Relaxed surfaces of NiPd3Sb4 (P2/m)

Miller indices refer to the conventional cell with roughly a = 7.0 Å, b = 4.0 Å, c = 5.5 Å, beta = 90.1°. A slab's termination, or an adsorbate's site, needn't be the most stable one. Unless it was free, the lattice is the bulk crystal's, which may come from another functional.

A (110) slab with H added as an adsorbate (1 H, 3 Ni, 9 Pd and 12 Sb atoms), relaxed in RPBE with the first 16 atoms held:
25
Lattice="5.633 0 0 -0.0411 8.2776 0 0 0 23.8734" pbc="T T F"
Sb 4.278 4.249 6.112
Sb 4.151 8.221 6.124
Pd 5.536 2.068 7.159
Pd 2.764 2.172 7.269
Pd 2.729 6.174 7.288
Ni 5.463 6.261 7.305
Sb 1.271 8.27 8.155
Sb 1.158 4.204 8.264
Sb 4.236 2.156 9.584
Sb 4.242 6.192 9.587
Pd 2.796 0.036 10.687
Pd 5.612 0.036 10.687
Pd 2.775 4.174 10.687
Ni 5.592 4.174 10.687
Sb 1.309 2.157 11.787
Sb 1.314 6.193 11.79
Sb 4.392 4.166 13.072
Sb 4.28 0.063 13.164
Pd 2.786 6.181 14.078
Ni 0.05 2.104 14.159
Pd 2.854 2.164 14.18
Pd 0.008 6.287 14.206
H 4.417 2.15 15.155
Sb 1.387 0.099 15.278
Sb 1.277 4.142 15.297

A (110) slab with H added as an adsorbate (1 H, 3 Ni, 9 Pd and 12 Sb atoms), relaxed in RPBE with the first 16 atoms held:
25
Lattice="5.633 0 0 -0.0411 8.2776 0 0 0 23.8734" pbc="T T F"
Sb 4.278 4.249 6.112
Sb 4.151 8.221 6.124
Pd 5.536 2.068 7.159
Pd 2.764 2.172 7.269
Pd 2.729 6.174 7.288
Ni 5.463 6.261 7.305
Sb 1.271 8.27 8.155
Sb 1.158 4.204 8.264
Sb 4.236 2.156 9.584
Sb 4.242 6.192 9.587
Pd 2.796 0.036 10.687
Pd 5.612 0.036 10.687
Pd 2.775 4.174 10.687
Ni 5.592 4.174 10.687
Sb 1.309 2.157 11.787
Sb 1.314 6.193 11.79
Sb 4.387 4.115 13.082
Sb 4.293 0.079 13.171
Ni 0.068 2.079 14.052
Pd 2.816 2.147 14.067
Pd 2.759 6.199 14.19
Pd 5.594 6.247 14.308
Sb 1.344 0.162 15.275
Sb 1.261 4.036 15.293
H 4.142 6.196 15.297

A (110) slab with H added as an adsorbate (1 H, 3 Ni, 9 Pd and 12 Sb atoms), relaxed in RPBE with the first 16 atoms held:
25
Lattice="5.633 0 0 -0.0411 8.2776 0 0 0 23.8734" pbc="T T F"
Sb 4.278 4.249 6.112
Sb 4.151 8.221 6.124
Pd 5.536 2.068 7.159
Pd 2.764 2.172 7.269
Pd 2.729 6.174 7.288
Ni 5.463 6.261 7.305
Sb 1.271 8.27 8.155
Sb 1.158 4.204 8.264
Sb 4.236 2.156 9.584
Sb 4.242 6.192 9.587
Pd 2.796 0.036 10.687
Pd 5.612 0.036 10.687
Pd 2.775 4.174 10.687
Ni 5.592 4.174 10.687
Sb 1.309 2.157 11.787
Sb 1.314 6.193 11.79
Sb 4.539 4.173 13.12
Sb 4.269 0.117 13.175
Pd 2.864 2.258 14.035
Pd 2.878 6.088 13.981
Ni 0.122 2.104 14.16
Pd 0.102 6.44 14.228
Sb 1.327 4.196 15.245
Sb 1.482 0.236 15.338
H 5.53 1.562 15.62

A (110) slab with CO added as an adsorbate (1 C, 3 Ni, 1 O, 9 Pd and 12 Sb atoms), relaxed in RPBE with the first 16 atoms held:
26
Lattice="5.633 0 0 -0.0411 8.2776 0 0 0 23.8734" pbc="T T F"
Sb 4.278 4.249 6.112
Sb 4.151 8.221 6.124
Pd 5.536 2.068 7.159
Pd 2.764 2.172 7.269
Pd 2.729 6.174 7.288
Ni 5.463 6.261 7.305
Sb 1.271 8.27 8.155
Sb 1.158 4.204 8.264
Sb 4.236 2.156 9.584
Sb 4.242 6.192 9.587
Pd 2.796 0.036 10.687
Pd 5.612 0.036 10.687
Pd 2.775 4.174 10.687
Ni 5.592 4.174 10.687
Sb 1.309 2.157 11.787
Sb 1.314 6.193 11.79
Sb 4.526 4.111 13.119
Sb 4.484 0.116 13.215
Pd 2.944 6.219 13.911
Pd 2.86 2.141 13.986
Pd 0.134 6.259 14.256
Ni 0.149 2.118 14.464
Sb 1.687 0.006 15.267
Sb 1.627 4.226 15.283
C 5.167 2.115 16.136
O 4.783 2.102 17.231

A (110) slab (3 Ni, 9 Pd and 12 Sb atoms), relaxed in RPBE with the first 16 atoms held:
24
Lattice="5.633 0 0 -0.0411 8.2776 0 0 0 23.8734" pbc="T T F"
Sb 4.278 4.249 6.112
Sb 4.151 8.221 6.124
Pd 5.536 2.068 7.159
Pd 2.764 2.172 7.269
Pd 2.729 6.174 7.288
Ni 5.463 6.261 7.305
Sb 1.271 8.27 8.155
Sb 1.158 4.204 8.264
Sb 4.236 2.156 9.584
Sb 4.242 6.192 9.587
Pd 2.796 0.036 10.687
Pd 5.612 0.036 10.687
Pd 2.775 4.174 10.687
Ni 5.592 4.174 10.687
Sb 1.309 2.157 11.787
Sb 1.314 6.193 11.79
Sb 4.369 4.14 13.115
Sb 4.273 0.076 13.22
Ni 0.076 2.09 14.057
Pd 2.807 2.162 14.081
Pd 2.772 6.184 14.107
Pd 0 6.269 14.199
Sb 1.364 0.123 15.239
Sb 1.265 4.099 15.252
